Relaxed surfaces of Sr17Ti14O45 (Pmm2)

Miller indices refer to the conventional cell with roughly a = 32.2 Å, b = 3.9 Å, c = 7.8 Å. A slab's termination, or an adsorbate's site, needn't be the most stable one. Unless it was free, the lattice is the bulk crystal's, which may come from another functional.

A (011) slab (135 O, 51 Sr and 42 Ti atoms), relaxed in r2SCAN+U with the first 80 atoms held:
228
Lattice="8.7408 0 0 0 32.2226 0 0 0 25.1833" pbc="T T F"
Sr 7.998 2.443 10.486
Sr 7.998 29.779 10.486
O 5.05 2.366 11.198
O 5.05 29.857 11.198
Ti 5.268 4.331 11.307
O 0.87 4.414 11.293
O 5.319 6.314 11.333
O 0.863 8.303 11.29
Ti 5.25 8.287 11.298
O 5.181 10.238 11.264
O 0.856 12.206 11.287
Ti 5.239 12.201 11.293
O 5.243 14.154 11.295
O 0.859 16.111 11.288
Ti 5.245 16.111 11.296
O 5.243 18.069 11.295
O 0.856 20.017 11.287
Ti 5.239 20.022 11.293
O 5.181 21.985 11.264
O 0.863 23.919 11.29
Ti 5.25 23.936 11.298
O 5.319 25.909 11.333
O 0.87 27.808 11.293
Ti 5.268 27.892 11.307
Sr 5.501 0 11.424
Sr 2.597 2.719 12.158
O 6.974 4.232 12.161
Sr 2.625 6.384 12.172
O 6.973 8.367 12.161
Sr 2.613 10.251 12.166
O 6.974 12.167 12.162
Sr 2.614 14.159 12.167
O 6.975 16.111 12.162
Sr 2.614 18.063 12.167
O 6.974 20.055 12.162
Sr 2.613 21.971 12.166
O 6.973 23.855 12.161
Sr 2.625 25.838 12.172
O 6.974 27.99 12.161
Sr 2.597 29.503 12.158
Ti 0.002 4.347 13.047
O 4.363 4.34 13.042
O 8.628 6.355 12.989
O 4.352 8.274 13.037
Ti 8.732 8.28 13.042
Ti -0.001 12.198 13.045
O 4.354 12.195 13.038
O 8.708 14.158 13.03
O 4.351 16.111 13.036
Ti 8.734 16.111 13.043
O 8.708 18.065 13.03
Ti -0.001 20.025 13.045
O 4.354 20.028 13.038
O 4.352 23.948 13.037
Ti 8.732 23.943 13.042
O 8.628 25.867 12.989
Ti 0.002 27.876 13.047
O 4.363 27.882 13.042
O 0.091 2.459 13.091
O 0.028 10.253 13.06
O 0.028 21.97 13.06
O 0.091 29.763 13.091
O 5.714 0 13.718
O 1.736 4.497 13.915
Sr 6.114 6.361 13.919
O 1.733 8.216 13.913
Sr 6.116 10.256 13.919
O 1.731 12.235 13.912
Sr 6.113 14.156 13.918
O 1.731 16.111 13.912
Sr 6.113 18.067 13.918
O 1.731 19.987 13.912
Sr 6.116 21.967 13.919
O 1.733 24.007 13.913
Sr 6.114 25.862 13.919
O 1.736 27.725 13.915
Sr 6.247 2.443 13.985
Sr 6.247 29.779 13.985
O 3.299 2.366 14.697
O 3.299 29.857 14.697
O 6.609 2.708 7.431
O 6.609 29.514 7.431
O 6.74 6.393 7.481
O 6.749 10.263 7.473
O 6.766 14.158 7.481
O 6.766 18.065 7.481
O 6.749 21.96 7.473
O 6.74 25.83 7.481
Sr 7.353 0 7.574
O 2.911 4.355 7.943
Ti 7.06 4.444 7.917
O 2.94 8.298 7.939
Ti 7.081 8.32 7.907
O 2.949 12.204 7.936
Ti 7.093 12.206 7.903
O 2.952 16.111 7.935
Ti 7.096 16.111 7.901
O 2.949 20.019 7.936
Ti 7.093 20.016 7.903
O 2.94 23.925 7.939
Ti 7.081 23.902 7.907
Ti 7.06 27.779 7.917
O 2.911 27.868 7.943
O 8.649 8.326 8.646
O 8.66 12.197 8.64
O 8.66 16.111 8.64
O 8.66 20.026 8.64
O 8.649 23.896 8.646
O 8.641 4.322 8.687
Sr 4.239 6.352 8.73
Sr 4.27 10.246 8.701
Sr 4.28 14.157 8.695
Sr 4.28 18.066 8.695
Sr 4.27 21.976 8.701
Sr 4.239 25.87 8.73
O 8.641 27.901 8.687
Sr 4.264 2.664 8.776
Sr 4.264 29.559 8.776
Ti 1.874 8.282 9.339
Ti 1.89 12.203 9.338
Ti 1.89 16.111 9.334
Ti 1.89 20.02 9.338
Ti 1.874 23.941 9.339
Ti 1.82 4.344 9.371
O 6.036 4.419 9.42
O 6.047 8.308 9.368
O 6.055 12.205 9.361
O 6.056 16.111 9.358
O 6.055 20.017 9.361
O 6.047 23.915 9.368
O 6.036 27.804 9.42
Ti 1.82 27.879 9.371
O 1.734 6.353 9.562
O 1.798 10.253 9.595
O 1.773 14.161 9.574
O 1.773 18.062 9.574
O 1.798 21.97 9.595
O 1.734 25.869 9.562
O 1.844 2.455 9.715
O 1.844 29.768 9.715
O 7.245 0 9.774
O 3.528 4.465 10.475
Sr 8.081 6.366 10.506
O 3.531 8.233 10.468
Sr 8.099 10.254 10.514
O 3.526 12.229 10.464
Sr 8.094 14.157 10.504
O 3.533 16.111 10.462
Sr 8.094 18.066 10.504
O 3.526 19.994 10.464
Sr 8.099 21.968 10.514
O 3.531 23.99 10.468
Sr 8.081 25.857 10.506
O 3.528 27.757 10.475
Sr 3.535 0 14.681
Ti 3.487 4.348 14.834
O 7.813 4.504 14.768
O 3.498 6.332 14.805
Ti 3.448 8.292 14.809
O 7.777 8.277 14.798
O 3.439 10.25 14.759
Ti 3.423 12.207 14.806
O 7.774 12.193 14.783
O 3.492 14.161 14.77
Ti 3.423 16.111 14.809
O 7.778 16.111 14.783
O 3.492 18.062 14.77
Ti 3.423 20.015 14.806
O 7.774 20.03 14.783
O 3.439 21.972 14.759
Ti 3.448 23.931 14.809
O 7.777 23.946 14.798
O 3.498 25.891 14.805
O 7.813 27.719 14.768
Ti 3.487 27.875 14.834
O 5.21 4.401 15.686
O 5.187 8.338 15.735
O 5.187 23.884 15.735
O 5.21 27.821 15.686
Sr 0.89 2.862 15.797
O 5.192 12.197 15.759
O 5.197 16.111 15.774
O 5.192 20.026 15.759
Sr 0.89 29.36 15.797
Sr 0.951 6.477 15.866
Sr 0.951 25.745 15.866
Sr 0.937 10.269 15.951
Sr 0.938 14.16 15.972
Sr 0.938 18.063 15.972
Sr 0.937 21.954 15.951
Ti 7.139 4.468 16.499
Ti 7.117 8.311 16.524
Ti 7.132 12.203 16.502
Ti 7.132 16.111 16.495
Ti 7.132 20.019 16.502
Ti 7.117 23.911 16.524
Ti 7.139 27.754 16.499
O 6.878 2.615 16.583
O 2.787 4.281 16.585
O 2.727 8.301 16.568
O 2.725 12.212 16.565
O 2.725 16.111 16.566
O 2.725 20.01 16.565
O 2.727 23.922 16.568
O 2.787 27.941 16.585
O 6.878 29.608 16.583
O 6.74 10.259 16.792
O 6.758 14.153 16.756
O 6.758 18.069 16.756
O 6.74 21.963 16.792
O 3.864 0 16.915
O 6.654 6.408 16.851
O 6.654 25.814 16.851
Sr 4.501 2.28 17.061
Sr 4.259 6.341 17.089
Sr 4.299 10.258 17.064
Sr 4.317 14.157 17.063
Sr 4.317 18.065 17.063
Sr 4.299 21.964 17.064
Sr 4.259 25.881 17.089
Sr 4.501 29.942 17.061
O 8.728 4.575 17.248
O 8.728 27.647 17.248
O 8.673 8.323 17.291
O 8.677 12.205 17.295
O 8.67 16.111 17.304
O 8.677 20.018 17.295
O 8.673 23.899 17.291

A (103) slab (180 O, 68 Sr and 56 Ti atoms), relaxed in r2SCAN+U with the first 117 atoms held:
304
Lattice="3.9122 0 0 0 96.9833 0 0 0 25.8089" pbc="T T F"
O 0 13.297 10.943
O 1.956 37.704 10.94
Ti 0 37.697 10.973
O 0 61.433 10.968
Sr 1.956 63.23 10.989
Ti 0 85.771 10.982
O 1.956 85.761 10.961
Sr 1.956 11.32 11.11
O 0 83.814 11.104
Sr 1.956 59.313 11.157
O 0 9.291 11.269
O 0 31.002 11.27
O 0 57.312 11.301
Ti 0 81.869 11.29
O 1.956 81.869 11.28
Sr 1.956 7.467 11.435
O 0 79.92 11.419
Sr 1.956 55.431 11.473
O 0 5.585 11.572
O 1.956 29.052 11.639
Sr 0 33.401 11.582
O 0 53.524 11.608
Ti 0 77.969 11.612
O 1.956 77.975 11.591
Sr 1.956 3.811 11.699
Ti 0 29.063 11.671
Sr 1.956 51.544 11.784
O 0 76.033 11.801
O 1.956 25.129 11.944
O 0 27.092 11.887
O 0 49.593 11.926
Ti 0 74.063 11.919
O 1.956 74.086 11.913
Ti 0 25.119 11.97
O 0 72.136 11.958
O 0 23.168 12.051
Sr 1.956 47.645 12.099
Sr 1.956 95.374 12.137
O 0 45.662 12.244
Ti 0 70.144 12.248
O 1.956 70.211 12.234
Ti 0 21.216 12.273
O 1.956 21.222 12.263
O 0 93.603 12.297
O 0 19.27 12.435
Sr 1.956 43.758 12.416
O 0 41.874 12.549
O 0 68.27 12.499
Sr 1.956 91.723 12.464
Ti 0 17.319 12.595
O 1.956 17.318 12.575
O 0 89.896 12.593
Sr 1.956 39.876 12.729
O 0 15.368 12.751
O 1.956 33.499 12.795
Sr 1.956 87.868 12.762
Ti 0 13.421 12.903
O 1.956 13.414 12.894
O 0 37.753 12.882
O 1.956 61.411 12.945
Ti 0 61.479 12.949
O 0 63.368 12.895
O 0 85.89 12.915
O 0 11.459 12.997
O 0 59.466 12.982
Sr 1.956 83.972 13.078
Ti 0 9.521 13.231
O 1.956 9.506 13.207
Sr 1.956 35.983 13.192
O 0 82.026 13.227
O 1.956 57.534 13.251
Ti 0 57.557 13.254
Sr 1.956 80.081 13.392
O 0 3.601 13.486
O 1.956 5.586 13.537
O 0 7.56 13.467
O 0 55.594 13.454
O 0 78.162 13.54
Ti 0 5.579 13.57
O 0 29.316 13.565
Sr 1.956 31.112 13.586
O 1.956 53.643 13.558
Ti 0 53.653 13.579
O 0 51.696 13.701
Sr 1.956 76.186 13.707
Sr 1.956 27.195 13.754
O 0 25.194 13.898
Ti 0 49.752 13.887
O 1.956 49.751 13.877
O 0 74.156 13.866
O 0 95.868 13.867
O 0 47.802 14.016
Sr 1.956 72.332 14.032
Sr 1.956 23.313 14.069
Sr 0 1.284 14.179
O 0 21.406 14.205
Ti 0 45.851 14.209
O 1.956 45.858 14.188
O 0 70.45 14.169
O 1.956 93.917 14.236
Sr 1.956 68.677 14.296
Ti 0 93.929 14.268
Sr 1.956 19.426 14.381
O 0 43.915 14.398
O 0 17.475 14.523
Ti 0 41.946 14.516
O 1.956 41.969 14.51
O 1.956 89.995 14.541
O 0 91.957 14.484
O 0 40.018 14.555
O 0 88.033 14.648
Ti 0 89.984 14.566
Sr 1.956 15.527 14.696
Sr 1.956 63.256 14.734
O 0 13.544 14.841
O 1.956 38.093 14.831
O 1.956 86.087 14.86
O 1.956 78.146 7.494
Ti 0 77.627 7.748
O 0 26.647 7.802
O 1.956 28.615 7.756
Ti 0 28.728 7.848
O 0 75.924 7.802
O 0 30.54 7.893
O 1.956 73.886 7.935
O 0 49.194 8.015
O 1.956 24.72 8.072
Ti 0 24.858 8.129
Sr 1.956 50.938 8.149
Ti 0 73.622 8.104
O 0 22.79 8.22
O 0 71.882 8.235
O 1.956 20.834 8.341
O 0 45.345 8.342
O 1.956 69.804 8.283
Sr 1.956 2.94 8.41
Ti 0 20.982 8.439
Sr 1.956 47.273 8.375
O 0 93.505 8.358
O 0 18.872 8.516
Ti 0 69.621 8.507
Sr 1.956 95.139 8.526
O 1.956 16.933 8.716
O 0 41.405 8.682
Sr 1.956 43.494 8.685
Sr 0 65.43 8.747
O 0 89.511 8.684
Sr 1.956 91.326 8.728
O 0 14.977 8.82
Ti 0 17.094 8.777
O 0 67.853 8.771
O 0 37.674 8.9
O 0 63.037 8.881
O 1.956 13.016 9.042
Sr 1.956 39.662 9.018
O 0 85.721 9.029
Sr 1.956 87.444 9.033
Ti 0 13.209 9.104
Sr 1.956 36.149 9.14
O 1.956 61.054 9.065
Ti 0 61.287 9.144
O 0 11.07 9.201
O 0 7.159 9.338
O 0 59.089 9.278
O 0 81.758 9.334
O 1.956 9.094 9.374
Ti 0 9.318 9.422
O 0 55.14 9.441
O 1.956 57.097 9.381
Sr 1.956 83.611 9.381
O 1.956 5.15 9.498
Sr 1.956 30.497 9.451
O 1.956 53.105 9.454
Ti 0 57.337 9.461
O 0 78.013 9.515
O 0 3.332 9.643
O 0 51.319 9.648
Sr 1.956 79.86 9.617
Ti 0 5.467 9.729
O 0 28.649 9.706
Sr 1.956 26.85 9.774
Ti 0 53.435 9.775
Sr 1.956 75.722 9.8
O 0 74.067 9.887
O 0 24.997 9.967
Ti 0 49.395 10.005
O 1.956 49.355 9.994
Sr 1.956 23.031 10.092
O 0 47.447 10.138
O 1.956 65.509 10.053
Sr 1.956 71.816 10.094
O 0 95.494 10.238
O 0 20.999 10.266
Ti 0 45.531 10.294
O 1.956 45.494 10.285
O 0 70.038 10.261
Ti 0 93.521 10.295
O 1.956 93.513 10.346
Sr 1.956 19.164 10.374
O 0 43.554 10.409
O 0 91.604 10.404
O 0 17.121 10.628
O 1.956 41.603 10.619
Ti 0 41.657 10.587
Sr 1.956 67.891 10.627
Ti 0 89.615 10.593
O 1.956 89.67 10.637
Sr 1.956 15.259 10.691
O 0 35.718 10.763
O 0 39.64 10.851
O 0 87.743 10.859
Ti 0 38.096 14.906
O 0 61.419 14.898
Ti 0 86.033 14.939
O 0 84.168 15.045
O 0 9.747 15.133
O 0 36.165 15.147
Sr 1.956 11.666 15.166
O 0 57.75 15.186
Sr 1.956 59.639 15.2
O 1.956 82.24 15.193
Ti 0 82.132 15.27
O 1.956 1.176 15.423
O 0 5.711 15.436
O 0 80.292 15.357
Sr 1.956 7.766 15.47
O 1.956 29.324 15.533
O 0 31.327 15.518
O 0 53.803 15.481
Sr 1.956 55.8 15.493
O 1.956 78.37 15.501
O 0 27.422 15.616
Ti 0 29.283 15.586
O 0 76.403 15.636
Ti 0 78.221 15.616
O 1.956 25.476 15.837
O 0 50.01 15.787
Sr 1.956 51.871 15.816
O 1.956 74.466 15.808
Ti 0 25.317 15.927
Sr 1.956 95.801 15.933
O 0 23.507 16.005
O 0 68.335 16.004
O 1.956 70.463 16.041
O 0 72.479 16.05
Ti 0 74.267 15.959
O 1.956 21.563 16.124
Sr 1.956 44.186 16.112
O 0 45.828 16.103
Sr 1.956 3.761 16.167
Sr 1.956 91.932 16.166
O 0 94.241 16.164
O 0 19.466 16.326
Sr 1.956 47.886 16.326
Ti 0 70.169 16.293
O 1.956 17.537 16.421
Ti 0 17.615 16.364
Ti 0 21.394 16.389
O 0 41.945 16.446
O 0 63.625 16.354
Sr 1.956 40.351 16.465
Sr 1.956 88.095 16.452
O 0 90.175 16.493
O 0 15.619 16.602
O 1.956 13.701 16.749
Ti 0 13.766 16.688
Sr 1.956 36.57 16.72
Ti 0 61.838 16.726
O 0 38.286 16.805
O 1.956 61.736 16.809
Sr 1.956 84.183 16.809
O 0 86.334 16.815
Ti 0 9.864 16.998
O 0 11.771 16.955
O 0 59.762 17.05
O 1.956 9.844 17.057
Sr 1.956 31.08 17.123
O 1.956 57.844 17.105
Ti 0 57.898 17.06
Sr 1.956 80.276 17.137
O 0 7.928 17.165
O 0 82.431 17.151
Ti 0 5.934 17.325
O 0 55.946 17.287
O 1.956 6 17.383
Ti 0 53.974 17.355
O 1.956 54.041 17.382
O 0 4.118 17.513
Sr 1.956 27.341 17.466
O 0 29.488 17.523
Sr 0 66.256 17.492
Sr 1.956 76.301 17.474
O 0 78.555 17.468
Ti 0 50.053 17.677
O 1.956 50.194 17.715
O 0 52.16 17.65
Sr 1.956 23.429 17.828
O 0 25.709 17.786
Sr 1.956 72.187 17.799
O 0 74.721 17.785
O 0 48.309 17.862
O 0 70.713 18.008
O 0 21.962 18.075
O 1.956 66.029 18.504

A (103) slab (180 O, 68 Sr and 56 Ti atoms), relaxed in r2SCAN+U with the first 120 atoms held:
304
Lattice="3.9122 0 0 0 96.9833 0 0 0 25.873" pbc="T T F"
Sr 1.956 19.107 10.911
O 1.956 41.624 11.041
Sr 1.956 68.101 11.025
O 0 17.16 11.06
Ti 0 41.638 11.064
Ti 0 89.675 11.087
O 1.956 89.651 11.084
Sr 1.956 15.215 11.226
O 0 35.719 11.319
O 0 39.678 11.3
O 0 87.712 11.287
O 0 13.297 11.373
Ti 0 37.697 11.403
O 1.956 37.704 11.37
O 0 61.433 11.398
Sr 1.956 63.23 11.419
Ti 0 85.771 11.412
O 1.956 85.761 11.392
Sr 1.956 11.32 11.54
O 0 83.814 11.534
Sr 1.956 59.313 11.587
O 0 9.291 11.699
O 0 31.002 11.7
O 0 57.312 11.731
Ti 0 81.869 11.721
O 1.956 81.869 11.71
O 0 79.92 11.849
Sr 1.956 7.467 11.865
Sr 1.956 55.431 11.903
O 0 5.585 12.002
Sr 0 33.401 12.012
O 0 53.524 12.038
Ti 0 77.969 12.043
O 1.956 77.975 12.021
Sr 1.956 3.811 12.129
Ti 0 29.063 12.101
O 1.956 29.052 12.069
Sr 1.956 51.544 12.214
O 0 76.033 12.232
O 0 27.092 12.318
Ti 0 74.063 12.35
O 1.956 74.086 12.343
Ti 0 25.119 12.4
O 1.956 25.129 12.374
O 0 49.593 12.356
O 0 72.136 12.388
O 0 23.168 12.481
Sr 1.956 47.645 12.53
Sr 1.956 95.374 12.568
Ti 0 21.216 12.703
O 1.956 21.222 12.693
O 0 45.662 12.674
Ti 0 70.144 12.678
O 1.956 70.211 12.664
O 0 93.603 12.727
Sr 1.956 43.758 12.847
O 0 19.27 12.866
O 0 68.27 12.929
Sr 1.956 91.723 12.894
Ti 0 17.319 13.026
O 1.956 17.318 13.005
O 0 41.874 12.979
O 0 89.896 13.023
O 0 15.368 13.181
O 1.956 33.499 13.225
Sr 1.956 39.876 13.159
Sr 1.956 87.868 13.192
Ti 0 13.421 13.334
O 1.956 13.414 13.324
O 0 37.753 13.313
O 0 63.368 13.325
O 0 85.89 13.345
O 0 11.459 13.428
O 0 59.466 13.412
O 1.956 61.411 13.375
Ti 0 61.479 13.379
Sr 1.956 83.972 13.508
O 1.956 9.506 13.637
Sr 1.956 35.983 13.622
Ti 0 9.521 13.661
O 1.956 57.534 13.681
Ti 0 57.557 13.684
O 0 82.026 13.657
Sr 1.956 80.081 13.823
O 0 3.601 13.916
O 0 7.56 13.897
O 0 55.594 13.884
Ti 0 5.579 14
O 1.956 5.586 13.967
O 0 29.316 13.995
Sr 1.956 31.112 14.016
O 1.956 53.643 13.989
Ti 0 53.653 14.009
O 0 78.162 13.97
O 0 51.696 14.131
Sr 1.956 76.186 14.137
Sr 1.956 27.195 14.184
O 0 25.194 14.328
Ti 0 49.752 14.318
O 1.956 49.751 14.307
O 0 74.156 14.296
O 0 95.868 14.297
O 0 47.802 14.446
Sr 1.956 23.313 14.5
Sr 1.956 72.332 14.462
Sr 0 1.284 14.609
O 0 21.406 14.635
Ti 0 45.851 14.64
O 1.956 45.858 14.618
O 0 70.45 14.599
Sr 1.956 68.677 14.726
Ti 0 93.929 14.698
O 1.956 93.917 14.666
Sr 1.956 19.426 14.811
O 0 43.915 14.829
O 1.956 41.969 14.94
O 0 91.957 14.915
O 0 17.475 14.953
O 0 40.018 14.985
O 1.956 89.995 14.971
O 1.956 81.955 7.601
O 0 57.076 7.818
Ti 0 81.474 7.873
Sr 1.956 58.785 7.99
O 0 79.755 7.966
O 0 5.02 8.132
O 0 53.159 8.137
O 1.956 77.773 8.083
Sr 1.956 6.826 8.226
O 0 26.615 8.247
O 1.956 28.613 8.16
Sr 1.956 55.033 8.176
O 0 75.776 8.238
Ti 0 77.54 8.212
O 1.956 0.725 8.274
Ti 0 28.748 8.268
O 0 30.549 8.325
O 1.956 73.795 8.401
O 1.956 24.691 8.526
O 0 49.26 8.461
Sr 1.956 51.2 8.493
Ti 0 73.644 8.534
Sr 1.956 2.909 8.604
Ti 0 24.85 8.573
O 0 22.743 8.69
O 0 71.836 8.663
O 0 45.361 8.766
Sr 1.956 47.362 8.801
O 1.956 69.84 8.798
O 0 93.451 8.815
O 0 18.872 8.944
O 1.956 20.815 8.874
Ti 0 20.93 8.924
Ti 0 69.729 8.945
Sr 1.956 95.553 8.949
O 0 41.396 9.121
Sr 1.956 43.457 9.133
O 1.956 16.932 9.174
Ti 0 17.073 9.218
O 1.956 60.996 9.213
O 0 67.923 9.163
O 0 89.429 9.157
Sr 1.956 91.48 9.19
O 0 14.989 9.265
O 0 63.04 9.302
Sr 0 65.541 9.259
O 0 37.627 9.371
Sr 1.956 39.679 9.447
O 1.956 13.027 9.473
Ti 0 13.206 9.537
O 0 59.167 9.525
O 0 85.588 9.466
Sr 1.956 87.635 9.485
O 0 7.311 9.578
O 1.956 9.091 9.579
O 0 11.088 9.639
Sr 1.956 36.097 9.633
Ti 0 61.315 9.575
O 0 81.875 9.621
Sr 1.956 83.844 9.713
Ti 0 57.173 9.778
O 1.956 57.179 9.8
Ti 0 9.302 9.857
Sr 1.956 30.495 9.912
O 0 55.26 9.884
Sr 1.956 79.65 9.933
Ti 0 5.165 10.006
O 0 77.84 10.023
O 1.956 5.335 10.115
O 0 28.634 10.114
Ti 0 53.294 10.071
O 1.956 53.311 10.077
Sr 1.956 26.869 10.192
O 0 51.371 10.243
Sr 1.956 75.776 10.177
O 0 73.993 10.325
O 0 3.342 10.358
O 0 24.978 10.43
Ti 0 49.421 10.397
O 1.956 49.414 10.398
Sr 1.956 23.015 10.477
O 1.956 65.509 10.537
Sr 1.956 71.94 10.497
O 0 47.466 10.56
Ti 0 45.534 10.669
O 1.956 45.514 10.71
O 0 70.019 10.747
Ti 0 93.622 10.658
O 0 95.523 10.742
O 0 20.981 10.773
O 0 43.565 10.843
O 1.956 93.524 10.805
O 0 91.579 10.866
Ti 0 42.014 14.999
Ti 0 89.97 15.019
O 0 88.047 15.116
Sr 1.956 63.574 15.179
O 0 13.562 15.266
Sr 1.956 15.548 15.277
Ti 0 38.105 15.329
O 1.956 38.129 15.273
O 0 61.538 15.328
O 1.956 86.106 15.309
Ti 0 86.059 15.361
O 0 84.156 15.48
O 0 9.777 15.569
Sr 1.956 11.663 15.596
O 0 36.193 15.61
O 0 57.885 15.629
Sr 1.956 59.673 15.583
O 1.956 82.225 15.636
Ti 0 82.15 15.74
O 0 31.343 15.809
O 0 80.278 15.789
O 1.956 1.208 15.857
O 0 5.769 15.914
Sr 1.956 7.718 15.883
O 1.956 29.304 15.896
O 0 53.89 15.935
Sr 1.956 55.716 15.914
O 1.956 78.335 15.926
O 0 27.264 16.008
O 0 76.364 16.021
Ti 0 78.204 16.028
Ti 0 29.224 16.115
O 1.956 25.344 16.236
Ti 0 25.404 16.159
Sr 1.956 48.03 16.219
O 0 49.709 16.213
O 1.956 74.406 16.21
Sr 1.956 95.805 16.347
Sr 1.956 51.711 16.383
O 0 68.331 16.389
Sr 1.956 3.773 16.476
Ti 0 21.547 16.48
O 1.956 21.479 16.534
O 0 23.415 16.452
Ti 0 70.468 16.452
O 0 72.293 16.5
Ti 0 74.266 16.483
Sr 1.956 44.202 16.571
O 0 45.922 16.569
O 0 64.259 16.564
O 1.956 70.335 16.601
Sr 1.956 91.998 16.567
O 0 94.225 16.619
O 0 19.555 16.711
Ti 0 17.661 16.8
O 1.956 17.634 16.865
Sr 1.956 40.29 16.865
O 0 42.029 16.894
Sr 1.956 88.152 16.899
O 0 90.131 16.94
O 0 15.7 17.037
Ti 0 13.732 17.128
Sr 1.956 36.565 17.148
Ti 0 61.81 17.145
O 1.956 13.773 17.175
O 0 38.339 17.24
Sr 1.956 84.257 17.228
O 1.956 62.098 17.262
O 0 86.284 17.253
Ti 0 9.82 17.432
O 0 11.86 17.393
O 1.956 9.906 17.489
Sr 1.956 31.059 17.504
Ti 0 57.858 17.492
O 0 60.084 17.506
Sr 0 66.328 17.485
Sr 1.956 80.276 17.548
O 0 7.988 17.622
O 1.956 58.066 17.562
O 0 82.396 17.596
O 0 56.109 17.686
Ti 0 5.877 17.78
Ti 0 53.876 17.806
O 0 4.091 17.9
O 1.956 6.01 17.873
O 0 29.71 17.856
O 1.956 54.094 17.887
Sr 1.956 76.343 17.888
O 0 78.508 17.884
O 0 52.154 17.96
O 0 74.863 18.15

A (201) slab (90 O, 34 Sr and 28 Ti atoms), relaxed in r2SCAN+U with the first 61 atoms held:
152
Lattice="3.9122 0 0 0 35.8145 0 0 0 29.3468" pbc="T T F"
Ti 0 17.801 11.901
Ti 0 26.549 12.009
O 1.956 26.533 11.994
O 0 30.978 12.015
Ti 0 35.344 12.114
O 1.956 35.321 12.088
O 0 7.378 12.735
Sr 1.956 11.719 12.691
O 0 16.007 12.7
Sr 1.956 20.414 12.809
O 0 24.77 12.832
Sr 1.956 29.149 12.908
O 0 33.585 13.03
Sr 1.956 2.133 13.156
O 0 10.015 13.501
Ti 0 14.284 13.62
O 1.956 14.263 13.604
O 0 18.618 13.662
Ti 0 23.025 13.711
O 1.956 23.021 13.701
O 0 0.451 13.787
O 0 27.361 13.768
Ti 0 31.776 13.822
O 1.956 31.776 13.795
Sr 1.956 8.408 14.263
Sr 1.956 16.906 14.513
O 0 21.255 14.538
O 0 12.543 14.551
Sr 1.956 25.633 14.614
O 0 29.987 14.605
Sr 1.956 34.358 14.732
O 0 2.953 14.882
O 1.956 10.728 15.332
O 0 15.198 15.32
Ti 0 10.734 15.365
Ti 0 19.507 15.425
O 1.956 19.505 15.403
O 0 23.873 15.459
Ti 0 28.249 15.52
O 1.956 28.25 15.508
O 1.956 1.147 15.638
Ti 0 1.211 15.617
O 0 32.545 15.592
O 0 8.86 16.004
Sr 1.956 13.401 16.212
O 0 17.771 16.303
Sr 1.956 22.121 16.318
O 0 26.494 16.377
Sr 1.956 30.854 16.434
O 0 35.163 16.378
Sr 1.956 3.515 16.637
O 0 11.478 17.125
Ti 0 15.978 17.127
O 1.956 15.997 17.113
O 0 20.386 17.151
Ti 0 24.734 17.233
O 1.956 24.725 17.214
O 0 29.126 17.251
Ti 0 33.482 17.323
O 1.956 33.459 17.329
O 0 1.922 17.428
O 1.956 16.326 8.04
Sr 1.956 30.787 7.984
O 1.956 7.377 8.094
O 1.956 25.116 8.149
O 0 35.331 8.054
O 1.956 33.315 8.326
O 0 11.444 8.473
Ti 0 16.003 8.477
Ti 0 7.177 8.583
O 0 20.159 8.593
Ti 0 24.753 8.583
O 0 29.065 8.554
Ti 0 33.659 8.625
O 0 31.631 9.146
Sr 1.956 10.099 9.217
O 0 14.454 9.256
Sr 1.956 18.787 9.298
O 0 23.199 9.316
Sr 1.956 0.1 9.549
Sr 1.956 27.5 9.484
O 0 5.744 9.583
O 0 8.405 9.844
Ti 0 12.477 9.898
O 0 17.081 9.895
Ti 0 21.18 10.02
O 0 25.828 10.023
O 1.956 12.569 10.139
O 1.956 21.301 10.241
Sr 0 3.439 10.31
Ti 0 30.033 10.282
O 1.956 30.042 10.311
O 0 34.13 10.385
O 0 1.079 10.901
O 0 10.834 10.999
Sr 1.956 14.985 11.113
O 0 19.546 11.132
Sr 1.956 23.683 11.221
O 0 28.292 11.163
Sr 1.956 6.374 11.341
O 1.956 3.931 11.429
Sr 1.956 32.645 11.374
O 1.956 9.031 11.739
Ti 0 9.127 11.85
O 1.956 17.718 11.784
O 0 13.448 11.893
O 0 22.225 11.95
Sr 0 6.983 17.584
O 0 4.727 17.85
Sr 1.956 9.873 17.959
O 0 14.219 17.972
Sr 1.956 18.657 18.004
O 0 23 18.109
Sr 1.956 27.459 18.141
O 0 31.695 18.17
Sr 1.956 0.389 18.364
O 1.956 7.593 18.677
O 1.956 12.461 18.837
O 0 16.901 18.848
Ti 0 12.446 18.889
O 1.956 21.205 18.906
O 0 25.656 18.944
O 1.956 2.989 19.023
Ti 0 21.313 18.978
O 1.956 29.91 19.012
O 0 34.363 19.022
Ti 0 30.12 19.102
Ti 0 2.888 19.342
O 0 10.644 19.7
Sr 1.956 5.276 19.89
O 0 19.469 19.873
O 0 28.223 20.019
O 0 1.221 20.055
Sr 1.956 14.963 20.053
Sr 1.956 23.828 20.212
Sr 1.956 32.745 20.382
O 0 4.193 20.615
Ti 0 17.522 20.566
O 0 13.068 20.67
O 0 21.921 20.737
Ti 0 26.322 20.66
O 1.956 35.242 20.711
O 1.956 17.881 20.848
Ti 0 35.153 20.754
O 1.956 26.631 20.912
O 0 30.7 20.85
Sr 1.956 11.446 21.032
Sr 1.956 20.329 21.189
O 0 15.947 21.324
Sr 1.956 29.13 21.306
O 0 24.754 21.468
O 0 33.616 21.635
